Relaxed structures: ZnPS3 on MoS2

In the stack, the two sheets are strained by up to about 3% to share a cell.

The stack (Mo13P8S50Zn8), relaxed in r2SCAN+rVV10:
79
Lattice="11.6663 0 0 -5.8331 10.1033 0 0 0 23.717" pbc="T T F"
S 6.731 0.259 7.02
S 3.59 1.037 7.02
S 0.449 1.815 7.02
S 8.974 2.591 7.021
S 5.834 3.367 7.023
S 2.692 4.145 7.02
S -0.448 4.923 7.02
S 8.078 5.7 7.019
S 4.936 6.476 7.019
S 1.795 7.253 7.02
S -1.345 8.031 7.019
S -4.486 8.808 7.018
S 4.037 9.585 7.019
Mo 11.665 0 8.553
Mo 8.524 0.777 8.557
Mo 5.385 1.555 8.558
Mo 2.242 2.333 8.556
Mo -0.899 3.11 8.556
Mo 7.629 3.886 8.558
Mo 4.487 4.662 8.557
Mo 1.346 5.44 8.557
Mo -1.792 6.219 8.556
Mo 6.733 6.994 8.554
Mo 3.59 7.769 8.554
Mo 0.45 8.549 8.557
Mo -2.69 9.328 8.554
S 6.729 0.256 10.096
S 3.587 1.039 10.092
S 0.443 1.815 10.089
S 8.973 2.59 10.095
S 5.835 3.368 10.096
S 2.69 4.147 10.096
S -0.449 4.924 10.096
S 8.084 5.702 10.091
S 4.939 6.474 10.089
S 1.797 7.251 10.095
S -1.344 8.035 10.093
S -4.485 8.809 10.083
S 4.036 9.579 10.088
S 4.2 0.168 13.503
S 10.032 0.179 13.508
S 1.296 1.858 13.509
S 7.121 1.86 13.5
S -1.629 3.536 13.502
S 4.204 3.537 13.5
S 1.28 5.225 13.497
S 7.109 5.22 13.506
S -1.631 6.907 13.499
S 4.199 6.916 13.509
S -4.548 8.584 13.516
S 1.286 8.589 13.498
P 0.314 0.174 14.022
P 6.147 0.173 14.018
P -2.605 5.223 14.018
P 3.228 5.224 14.018
Zn 3.23 1.858 15.119
Zn 9.063 1.859 15.118
Zn 0.308 3.532 15.116
Zn 6.142 3.531 15.115
Zn 0.314 6.91 15.117
Zn 6.146 6.91 15.12
Zn -2.608 8.583 15.118
Zn 3.224 8.582 15.117
P 0.314 0.172 16.215
P 6.147 0.172 16.212
P -2.604 5.222 16.213
P 3.23 5.223 16.212
S 2.26 0.171 16.733
S 8.093 0.171 16.731
S -0.662 1.859 16.73
S 5.171 1.858 16.729
S 2.255 3.538 16.729
S 8.089 3.537 16.73
S -0.657 5.223 16.73
S 5.176 5.223 16.731
S -3.578 6.909 16.73
S 2.254 6.909 16.73
S -0.661 8.589 16.729
S 5.171 8.59 16.73
